Relaxed structures: Pbam Y4C5(010) on P213 CoSi(100)

5 cells of Y4C5(010) on 6 of CoSi(100), with [102] along [012]; the film is strained by −0.4% and −4.0% in the plane and +1.2% along its normal. The learned potential PET-MAD placed the film on the substrate, for up to three pairs of terminations. DFT then relaxed up to 6 Å on each side of the interface, with the rest of the substrate held and the rest of the film rigid, and the same atoms of each slab alone.

The interface (50 C, 72 Co, 72 Si and 40 Y atoms), relaxed in r2SCAN+rVV10:
234
Lattice="4.3759 8.7518 0 -8.7518 8.7518 0 0 0 38.4" pbc="T T F"
Si -1.705 2.561 7.094
Si -6.081 6.937 7.094
Si -1.705 6.937 7.094
Si 2.671 6.937 7.094
Si -6.081 11.313 7.094
Si -1.705 11.313 7.094
Co 0.474 1.757 7.161
Co -3.902 6.132 7.161
Co 0.474 6.132 7.161
Co -3.902 10.508 7.161
Co 0.473 10.508 7.161
Co -3.902 14.884 7.161
Si 0.418 3.941 7.737
Si -3.958 8.317 7.737
Si 0.418 8.317 7.737
Si -3.958 12.693 7.737
Si 0.418 12.693 7.737
Si -3.958 17.069 7.737
Co -1.732 4.793 7.97
Co -6.108 9.169 7.97
Co -1.732 9.169 7.97
Co 2.644 9.169 7.97
Co -6.108 13.545 7.97
Co -1.732 13.545 7.97
Si -0.408 1.772 9.236
Co -2.637 2.651 9.249
Si -4.784 6.148 9.236
Si -0.408 6.148 9.236
Co -7.013 7.027 9.249
Co -2.637 7.027 9.249
Co 1.739 7.027 9.249
Si -4.784 10.524 9.236
Si -0.408 10.524 9.236
Co -7.013 11.402 9.249
Co -2.637 11.402 9.249
Si -4.784 14.9 9.236
Co -0.46 3.902 10.13
Si -2.607 4.781 10.051
Si 1.769 4.781 10.051
Co -4.836 8.278 10.13
Co -0.46 8.278 10.13
Co 3.916 8.278 10.13
Si -6.983 9.157 10.051
Si -2.607 9.157 10.051
Si 1.769 9.157 10.051
Co -4.836 12.653 10.13
Co -0.46 12.653 10.13
Si -2.607 13.533 10.051
Co 0.455 1.722 11.382
Si -1.78 2.591 11.423
Co -3.921 6.098 11.382
Co 0.455 6.098 11.382
Si -6.156 6.967 11.423
Si -1.78 6.967 11.423
Si 2.596 6.967 11.423
Co -3.921 10.474 11.382
Co 0.455 10.474 11.382
Si -6.156 11.343 11.423
Si -1.78 11.343 11.423
Co -3.921 14.849 11.382
Si -3.966 3.966 12.237
Si 0.41 3.966 12.237
Si -8.342 8.342 12.237
Si -3.966 8.342 12.237
Si 0.41 8.342 12.237
Si -3.966 12.718 12.237
Co -1.732 4.832 12.283
Co -6.108 9.207 12.283
Co -1.732 9.207 12.283
Co 2.644 9.207 12.283
Co -6.108 13.583 12.283
Co -1.732 13.583 12.283
Si -0.41 1.778 13.605
Co -2.644 2.644 13.56
Si -4.786 6.154 13.605
Si -0.41 6.154 13.605
Co -7.019 7.019 13.56
Co -2.644 7.019 13.56
Co 1.732 7.019 13.56
Si -4.786 10.53 13.605
Si -0.41 10.53 13.605
Co -7.019 11.395 13.56
Co -2.644 11.395 13.56
Si -4.786 14.906 13.605
Si -2.602 4.786 14.409
Si 1.786 4.785 14.435
Si -6.969 9.16 14.415
Si -2.597 9.164 14.419
Si 1.775 9.16 14.407
Si -2.603 13.53 14.429
Co -0.438 3.923 14.452
Co -4.836 8.291 14.473
Co -0.45 8.302 14.457
Co 3.922 8.283 14.451
Co -4.838 12.663 14.489
Co -0.469 12.675 14.471
Co 0.463 1.716 15.73
Co -3.926 6.107 15.746
Co 0.465 6.107 15.747
Co 0.461 10.492 15.744
Si -1.753 2.603 15.767
Si -6.151 6.946 15.817
Si -1.761 6.981 15.768
Si 2.618 6.953 15.821
Co -3.914 10.476 15.751
Si -6.159 11.352 15.833
Si -1.774 11.354 15.82
Co -3.915 14.812 15.762
Si -3.969 3.974 16.592
Si 0.411 3.973 16.614
Co -1.699 4.847 16.579
Si -3.98 8.348 16.601
Si 0.422 8.345 16.597
Co -1.673 9.211 16.644
Co 2.666 9.221 16.572
Si -3.951 17.072 16.553
Co -6.12 9.181 16.66
Si -3.999 12.702 16.659
Co -6.128 13.579 16.722
Co -1.713 13.564 16.728
Co -2.649 2.679 17.885
Co -2.644 7.069 17.875
Co 1.704 7.06 17.921
Co -7.093 11.384 17.923
Co -2.706 15.722 17.922
Si -4.828 10.49 18.008
Co -2.669 11.4 17.959
Si -4.818 6.199 18.09
Si -0.418 6.211 18.138
Si -0.435 10.611 18.119
Si -0.435 1.796 18.16
Si -4.835 14.841 18.155
Si -2.603 4.875 18.597
Co 3.866 8.302 18.647
Si 1.75 9.264 18.611
Si -2.564 9.17 18.692
Co -0.509 3.99 18.758
Si -7.16 9.147 18.762
Co -4.976 8.339 18.909
Co -5.065 12.547 18.897
Si -2.658 13.512 18.867
Si 1.582 4.913 19.037
Co -0.361 8.469 19.039
Co -0.4 12.792 18.991
C -5.692 11.931 20.461
C 0.371 9.151 20.558
C 1.761 5.851 20.685
Y -2.941 6.79 20.715
C -5.11 8.166 20.676
C -0.097 13.085 20.732
Y -2.18 3.086 20.799
Y -3.771 10.398 20.85
Y 3.111 8.421 21.036
Y -4.487 13.96 21.133
C 0.946 9.708 21.623
C -5.827 11.59 21.719
C -4.034 4.562 21.947
C 2.069 6.257 21.895
C -4.884 8.12 21.959
C -0.505 1.751 22.09
C -1.455 5.473 22.106
C -2.273 8.713 22.13
C -2.964 12.305 22.083
C -3.871 16.033 22.122
Y 0.991 4.105 22.494
Y -6.862 9.449 22.548
Y -5.933 5.981 22.593
Y 0.027 7.569 22.561
Y -0.778 11.169 22.599
C -0.164 2.018 23.315
C -0.985 5.378 23.305
C -1.923 9.041 23.326
C -2.787 12.644 23.323
C -3.585 16.056 23.387
Y 2.043 9.998 24.231
Y -3.168 4.784 24.288
Y 2.948 6.527 24.252
Y -4.054 8.301 24.321
Y -4.915 11.791 24.298
C 1.945 4.389 24.829
C 1.027 7.894 24.844
C -5.949 9.692 24.848
C 0.186 11.407 24.827
C -5.052 6.177 24.854
Y 0.83 2.275 25.49
Y -0.017 5.74 25.494
Y -7.037 7.54 25.52
Y -0.911 9.278 25.507
Y -1.786 12.803 25.507
C -1.262 1.585 26.835
C -2.138 5.085 26.835
C -3.013 8.586 26.835
C -3.888 12.087 26.835
C -4.763 15.587 26.835
Y -4.379 6.345 27.259
Y 1.747 8.095 27.259
Y -5.254 9.845 27.259
Y 0.872 11.596 27.259
Y -6.13 13.346 27.259
C 0.654 5.911 27.764
C -6.348 7.661 27.764
C -0.221 9.412 27.764
C -7.223 11.162 27.764
C -1.096 12.912 27.764
C -2.459 5.024 28.13
C -3.334 8.525 28.13
C 2.792 10.275 28.13
C -4.209 12.025 28.13
C -5.084 15.526 28.13
Y -0.447 3.709 28.503
Y -1.323 7.21 28.503
Y -8.324 8.96 28.503
Y -2.198 10.711 28.503
Y -3.073 14.212 28.503
C 0.844 5.905 29.091
C -6.157 7.656 29.091
C -0.031 9.406 29.091
C -7.033 11.156 29.091
C -0.906 12.907 29.091
Y -3.093 4.908 30.394
Y 3.034 6.658 30.394
Y -3.968 8.409 30.394
Y 2.158 10.159 30.394
Y -4.843 11.909 30.394
C -1.079 3.539 30.82
C -1.954 7.04 30.82
C 4.173 8.791 30.82
C -2.829 10.541 30.82
C -3.704 14.041 30.82
Y 0.778 2.101 31.341
Y -0.097 5.601 31.341
Y -7.098 7.352 31.341
Y -0.972 9.102 31.341
Y -1.848 12.603 31.341

The strained slab of Pbam Y4C5(010) alone (50 C and 40 Y atoms), relaxed in r2SCAN+rVV10:
90
Lattice="4.3759 8.7518 0 -8.7518 8.7518 0 0 0 24" pbc="T T F"
C -3.676 5.002 6.765
C 2.45 6.749 6.765
C -4.553 8.497 6.766
C 1.574 10.25 6.766
C -5.427 12.004 6.766
Y -1.688 3.527 6.988
Y -2.562 7.031 6.98
Y 3.563 8.779 6.986
Y -3.439 10.528 6.991
Y -4.313 14.032 6.981
C 0.205 2.147 7.666
C -0.673 5.65 7.667
C -1.544 9.147 7.664
C -2.424 12.651 7.668
C -3.296 16.15 7.665
C -3.661 4.641 8.016
C 2.467 6.394 8.018
C -4.534 8.146 8.019
C 1.591 9.894 8.018
C -5.412 11.641 8.016
Y 1.385 4.285 8.44
Y -5.617 6.037 8.441
Y 0.508 7.786 8.443
Y -6.495 9.535 8.445
Y -0.367 11.286 8.443
C -0.103 2.023 8.936
C -0.976 5.524 8.937
C -1.853 9.024 8.934
C -2.728 12.526 8.938
C -3.602 16.026 8.935
Y -2.995 4.795 10.345
Y 3.132 6.545 10.345
Y -3.869 8.296 10.346
Y 2.257 10.046 10.345
Y -4.745 11.796 10.345
C 2.01 4.424 10.778
C -4.991 6.175 10.778
C 1.135 7.925 10.779
C -5.867 9.676 10.78
C 0.259 11.426 10.779
Y 0.925 2.285 11.352
Y 0.05 5.785 11.352
Y -6.951 7.535 11.352
Y -0.825 9.286 11.352
Y -1.701 12.787 11.352
C -1.204 1.593 12.735
C -2.079 5.094 12.735
C -2.954 8.595 12.735
C -3.829 12.096 12.735
C -4.704 15.596 12.735
Y -4.32 6.354 13.159
Y 1.806 8.104 13.159
Y -5.196 9.854 13.159
Y 0.931 11.605 13.159
Y -6.071 13.355 13.159
C 0.713 5.92 13.664
C -6.289 7.67 13.664
C -0.163 9.421 13.664
C -7.164 11.171 13.664
C -1.038 12.921 13.664
C -1.525 1.532 14.03
C -2.4 5.033 14.03
C -3.275 8.534 14.03
C -4.151 12.034 14.03
C -5.026 15.535 14.03
Y -0.389 3.719 14.403
Y -1.264 7.219 14.403
Y -8.265 8.97 14.403
Y -2.139 10.72 14.403
Y -3.014 14.221 14.403
C 0.903 5.914 14.991
C -6.099 7.665 14.991
C 0.028 9.415 14.991
C -6.974 11.165 14.991
C -0.848 12.916 14.991
Y -3.034 4.917 16.294
Y 3.092 6.667 16.294
Y -3.909 8.418 16.294
Y 2.217 10.168 16.294
Y -4.784 11.918 16.294
C -1.02 3.548 16.72
C -1.895 7.049 16.72
C 4.231 8.8 16.72
C -2.77 10.55 16.72
C -3.645 14.05 16.72
Y 0.837 2.11 17.241
Y -0.038 5.61 17.241
Y -7.04 7.361 17.241
Y -0.914 9.111 17.241
Y -1.789 12.612 17.241

The interface (50 C, 72 Co, 72 Si and 40 Y atoms), relaxed in r2SCAN+rVV10:
234
Lattice="4.3759 8.7518 0 -8.7518 8.7518 0 0 0 38.4" pbc="T T F"
Si -1.705 2.561 7.191
Si -6.081 6.937 7.191
Si -1.705 6.937 7.191
Si 2.671 6.937 7.191
Si -6.081 11.313 7.191
Si -1.705 11.313 7.191
Co 0.474 1.757 7.257
Co -3.902 6.132 7.257
Co 0.474 6.132 7.257
Co -3.902 10.508 7.257
Co 0.473 10.508 7.257
Co -3.902 14.884 7.257
Si 0.418 3.941 7.834
Si -3.958 8.317 7.834
Si 0.418 8.317 7.834
Si -3.958 12.693 7.834
Si 0.418 12.693 7.834
Si -3.958 17.069 7.834
Co -1.732 4.793 8.067
Co -6.108 9.169 8.067
Co -1.732 9.169 8.067
Co 2.644 9.169 8.067
Co -6.108 13.545 8.067
Co -1.732 13.545 8.067
Si -0.408 1.772 9.333
Co -2.637 2.651 9.346
Si -4.784 6.148 9.333
Si -0.408 6.148 9.333
Co -7.013 7.027 9.346
Co -2.637 7.027 9.346
Co 1.739 7.027 9.346
Si -4.784 10.524 9.333
Si -0.408 10.524 9.333
Co -7.013 11.402 9.346
Co -2.637 11.402 9.346
Si -4.784 14.9 9.333
Si -2.607 4.781 10.148
Si 1.769 4.781 10.148
Si -6.983 9.157 10.148
Si -2.607 9.157 10.148
Si 1.769 9.157 10.148
Si -2.607 13.533 10.148
Co -0.46 3.902 10.227
Co -4.836 8.278 10.227
Co -0.46 8.278 10.227
Co 3.916 8.278 10.227
Co -4.836 12.653 10.227
Co -0.46 12.653 10.227
Co 0.455 1.722 11.479
Si -1.78 2.591 11.52
Co -3.921 6.098 11.479
Co 0.455 6.098 11.479
Si -6.156 6.967 11.52
Si -1.78 6.967 11.52
Si 2.596 6.967 11.52
Co -3.921 10.474 11.479
Co 0.455 10.474 11.479
Si -6.156 11.343 11.52
Si -1.78 11.343 11.52
Co -3.921 14.849 11.479
Si -3.966 3.966 12.334
Si 0.41 3.966 12.334
Si -8.342 8.342 12.334
Si -3.966 8.342 12.334
Si 0.41 8.342 12.334
Si -3.966 12.718 12.334
Co -1.732 4.832 12.38
Co -6.108 9.207 12.38
Co -1.732 9.207 12.38
Co 2.644 9.207 12.38
Co -6.108 13.583 12.38
Co -1.732 13.583 12.38
Si -0.41 1.778 13.702
Co -2.644 2.644 13.657
Si -4.786 6.154 13.702
Si -0.41 6.154 13.702
Co -7.019 7.019 13.657
Co -2.644 7.019 13.657
Co 1.732 7.019 13.657
Si -4.786 10.53 13.702
Si -0.41 10.53 13.702
Co -7.019 11.395 13.657
Co -2.644 11.395 13.657
Si -4.786 14.906 13.702
Si -2.59 4.789 14.513
Si 1.781 4.78 14.524
Si -6.976 9.156 14.503
Si -2.596 9.162 14.527
Si 1.783 9.158 14.511
Co -0.457 12.671 14.547
Si -2.599 13.534 14.52
Co -0.45 3.911 14.568
Co -4.814 8.298 14.555
Co -0.459 8.284 14.569
Co 3.904 8.289 14.57
Co -4.83 12.677 14.57
Co 0.454 1.708 15.843
Co -3.904 6.098 15.842
Co -3.908 10.496 15.846
Co 0.463 10.455 15.829
Co -3.924 14.847 15.841
Si -1.76 2.56 15.901
Co 0.465 6.077 15.858
Si 2.605 6.948 15.931
Si -6.117 6.956 15.864
Si -6.14 11.351 15.874
Si -1.769 11.364 15.904
Si -1.773 6.998 15.957
Si -3.945 3.946 16.641
Si 0.461 8.328 16.649
Si 0.398 3.938 16.731
Co -1.719 4.795 16.721
Si -3.97 8.358 16.735
Co -6.079 9.213 16.672
Si -3.965 12.74 16.739
Co -1.715 13.606 16.738
Si -3.973 17.077 16.69
Co -1.781 9.245 16.768
Co 2.669 9.161 16.799
Co -6.086 13.572 16.8
Co -2.661 15.745 17.946
Co 1.686 11.338 17.983
Co -7.029 11.394 17.987
Co -2.652 11.436 18.008
Si -0.447 6.025 18.146
Co 1.699 6.941 18.092
Co -2.687 7.092 18.062
Si -0.469 1.735 18.199
Si -0.427 10.508 18.163
Si -4.781 10.567 18.201
Si -4.802 14.95 18.224
Si -4.8 6.204 18.342
Co -0.536 8.202 18.614
Si -6.976 9.158 18.672
Si -2.685 4.827 18.772
Co -0.408 12.743 18.762
Si 1.816 4.715 18.944
Co -4.905 8.383 18.917
Si 1.642 9.093 18.893
Si -2.686 13.584 18.916
Co -0.624 3.822 19.055
Co -4.802 12.734 19.076
Co 4.021 8.364 19.183
Si -2.783 9.371 19.22
Y -6.77 7.079 20.698
Y -7.637 10.815 20.726
Y -1.463 11.971 20.844
C -3.486 13.454 20.773
Y 0.104 5.568 20.937
Y -0.543 8.588 20.978
C -2.516 9.85 21.13
C -4.36 17.198 21.127
C -0.757 3.349 21.204
Y -5.453 14.934 21.396
Y -4.536 11.23 21.486
Y -3.716 7.814 21.629
Y 2.494 9.883 21.554
Y -2.837 4.492 21.683
C -1.755 6.615 21.662
C 1.286 5.605 23.104
C -5.861 7.231 23.067
C 0.432 9.087 23.133
C -6.647 10.815 23.063
C -0.595 12.492 23.1
Y -8.124 8.519 23.41
Y -2.875 13.71 23.398
Y -0.224 3.316 23.521
Y -2.001 10.211 23.55
Y -1.186 6.75 23.84
C -3.974 11.556 23.805
C -4.832 15.066 23.781
C 3.073 9.887 23.923
C -2.221 4.55 24.001
C -3.14 8.109 23.984
C -7.034 10.723 24.327
C 0.878 5.465 24.358
C -6.192 7.18 24.352
C -0.021 8.962 24.381
C -0.937 12.442 24.39
Y -4.241 5.856 24.848
Y 1.983 7.644 24.795
Y -5.093 9.376 24.819
Y 1.059 11.137 24.833
Y -5.892 12.877 24.802
C -3.737 11.6 25.128
C -4.609 15.095 25.1
C 3.245 9.865 25.239
C -2.029 4.58 25.314
C -2.95 8.126 25.299
Y 0.14 5.292 26.65
Y -6.861 7.042 26.65
Y -0.735 8.792 26.65
Y -7.736 10.543 26.65
Y -1.61 12.293 26.65
C -4.9 5.684 27.18
C 1.226 7.434 27.18
C -5.775 9.184 27.18
C 0.351 10.935 27.18
C -6.65 12.685 27.18
Y -2.911 4.318 27.639
Y -3.786 7.819 27.639
Y 2.34 9.569 27.639
Y -4.662 11.319 27.639
Y -5.537 14.82 27.639
C 0.029 1.536 29.111
C -0.846 5.036 29.111
C -1.721 8.537 29.111
C -2.596 12.038 29.111
C -3.471 15.539 29.111
Y 1.469 3.775 29.577
Y 0.594 7.276 29.577
Y -6.408 9.026 29.577
Y -0.281 10.777 29.577
Y -1.157 14.277 29.577
C -3.502 4.198 29.941
C 2.624 5.949 29.941
C -4.377 7.699 29.941
C 1.749 9.449 29.941
C -5.252 11.2 29.941
C 0.352 1.574 30.397
C -0.523 5.075 30.397
C -1.398 8.575 30.397
C -2.273 12.076 30.397
C -3.149 15.577 30.397
Y -1.59 2.907 30.913
Y -2.465 6.408 30.913
Y 3.661 8.159 30.913
Y -3.34 9.909 30.913
Y -4.215 13.409 30.913
C -3.61 4.282 31.232
C 2.517 6.033 31.232
C -4.485 7.783 31.232
C 1.642 9.533 31.232
C -5.36 11.284 31.232

The strained slab of Pbam Y4C5(010) alone (50 C and 40 Y atoms), relaxed in r2SCAN+rVV10:
90
Lattice="4.3759 8.7518 0 -8.7518 8.7518 0 0 0 24" pbc="T T F"
Y 0.026 5.152 6.739
Y -0.849 8.653 6.739
Y -7.851 10.403 6.739
Y -1.724 12.154 6.739
Y -2.6 15.654 6.739
C -0.941 3.056 7.224
C -1.816 6.556 7.224
C -2.691 10.057 7.224
C -3.566 13.558 7.224
C -4.441 17.059 7.224
Y -2.92 4.415 7.691
Y -3.795 7.915 7.691
Y 2.331 9.666 7.691
Y -4.67 11.416 7.691
Y -5.546 14.917 7.691
C 0.958 5.438 9.003
C -6.044 7.188 9.003
C 0.083 8.938 9.003
C -6.919 10.688 9.003
C -0.792 12.439 9.003
Y -0.271 3.238 9.554
Y -1.146 6.738 9.554
Y -8.148 8.489 9.554
Y -2.021 10.239 9.554
Y -2.897 13.74 9.554
C -2.297 4.547 9.989
C -3.172 8.048 9.989
C 2.954 9.798 9.989
C -4.047 11.549 9.989
C -4.922 15.049 9.989
C 0.852 5.448 10.34
C -6.15 7.199 10.34
C -0.024 8.949 10.34
C -7.025 10.699 10.34
C -0.899 12.45 10.34
Y -4.222 5.863 10.823
Y 1.905 7.614 10.823
Y -5.097 9.364 10.823
Y 1.029 11.114 10.823
Y -5.972 12.864 10.823
C -0.967 1.162 11.23
C -1.842 4.662 11.23
C -2.717 8.163 11.23
C -3.593 11.664 11.23
C -4.468 15.165 11.23
Y 0.195 5.308 12.658
Y -6.807 7.058 12.658
Y -0.68 8.809 12.658
Y -7.682 10.559 12.658
Y -1.555 12.309 12.658
C -4.845 5.7 13.188
C 1.281 7.45 13.188
C -5.72 9.201 13.188
C 0.406 10.951 13.188
C -6.595 12.701 13.188
Y -2.857 4.334 13.646
Y -3.732 7.835 13.646
Y 2.395 9.585 13.646
Y -4.607 11.336 13.646
Y -5.482 14.836 13.646
C 0.084 1.552 15.118
C -0.791 5.053 15.118
C -1.666 8.553 15.118
C -2.542 12.054 15.118
C -3.417 15.555 15.118
Y 1.524 3.792 15.585
Y -5.478 5.542 15.585
Y 0.649 7.292 15.585
Y -6.353 9.043 15.585
Y -0.227 10.793 15.585
C -3.447 4.215 15.948
C 2.679 5.965 15.948
C -4.322 7.715 15.948
C 1.804 9.466 15.948
C -5.197 11.216 15.948
C 0.407 1.59 16.404
C -0.468 5.091 16.404
C -1.343 8.592 16.404
C -2.219 12.092 16.404
C -3.094 15.593 16.404
Y -1.535 2.924 16.921
Y -2.41 6.424 16.921
Y 3.716 8.175 16.921
Y -3.285 9.925 16.921
Y -4.16 13.426 16.921
C -3.555 4.298 17.239
C 2.572 6.049 17.239
C -4.43 7.799 17.239
C 1.696 9.55 17.239
C -5.305 11.3 17.239
